Relaxed structures: P-4m2 InGaAs2(112) [zincblende (110)] on I4mm BaSrTi2O6(100) [perovskite (110)]

1 cell of InGaAs2(112) on 1 of BaSrTi2O6(100), with [1-10] along [010]; the film is strained by −4.5% and −4.7% in the plane and +3.5% along its normal. The learned potential PET-MAD placed the film on the substrate, for up to three pairs of terminations. DFT then relaxed up to 6 Å on each side of the interface, with the rest of the substrate held and the rest of the film rigid, and the same atoms of each slab alone.

The strained slab of P-4m2 InGaAs2(112) [zincblende (110)] alone (22 As, 11 Ga and 11 In atoms), relaxed in r2SCAN+rVV10:
44
Lattice="5.5771 0 0 0 7.928 0 0 0 35.84" pbc="T T F"
As 1.632 4.002 6.749
As 1.373 7.758 6.969
In 2.807 1.871 7.546
Ga 2.743 5.917 7.633
In 0.475 3.885 9.135
Ga 0.397 7.866 9.24
As 4.515 5.94 9.259
As 4.515 1.848 9.46
As 1.716 7.896 11.335
Ga 3.136 1.908 11.491
As 1.654 3.805 11.506
In 3.213 5.826 11.499
As 4.509 1.932 13.505
Ga 0.366 3.854 13.612
In 0.454 7.819 13.613
As 4.511 5.778 13.72
As 1.721 3.883 15.659
In 3.242 1.843 15.767
Ga 3.155 5.806 15.766
As 1.722 7.729 15.874
As 4.509 5.835 17.813
In 0.454 3.795 17.921
Ga 0.366 7.757 17.919
As 4.511 1.753 18.028
As 1.721 7.787 19.967
Ga 3.155 1.781 20.073
In 3.242 5.746 20.075
As 1.722 3.704 20.182
As 4.509 1.81 22.12
Ga 0.366 3.733 22.227
In 0.454 7.698 22.229
As 4.511 5.656 22.336
As 1.666 3.773 24.32
Ga 3.131 5.681 24.348
In 3.225 1.753 24.35
As 1.715 7.623 24.499
As 4.522 5.738 26.368
As 4.503 1.645 26.599
Ga 0.387 7.655 26.596
In 0.473 3.692 26.687
Ga 2.728 1.672 28.225
In 2.808 5.707 28.264
As 1.374 7.741 28.86
As 1.621 3.595 29.087
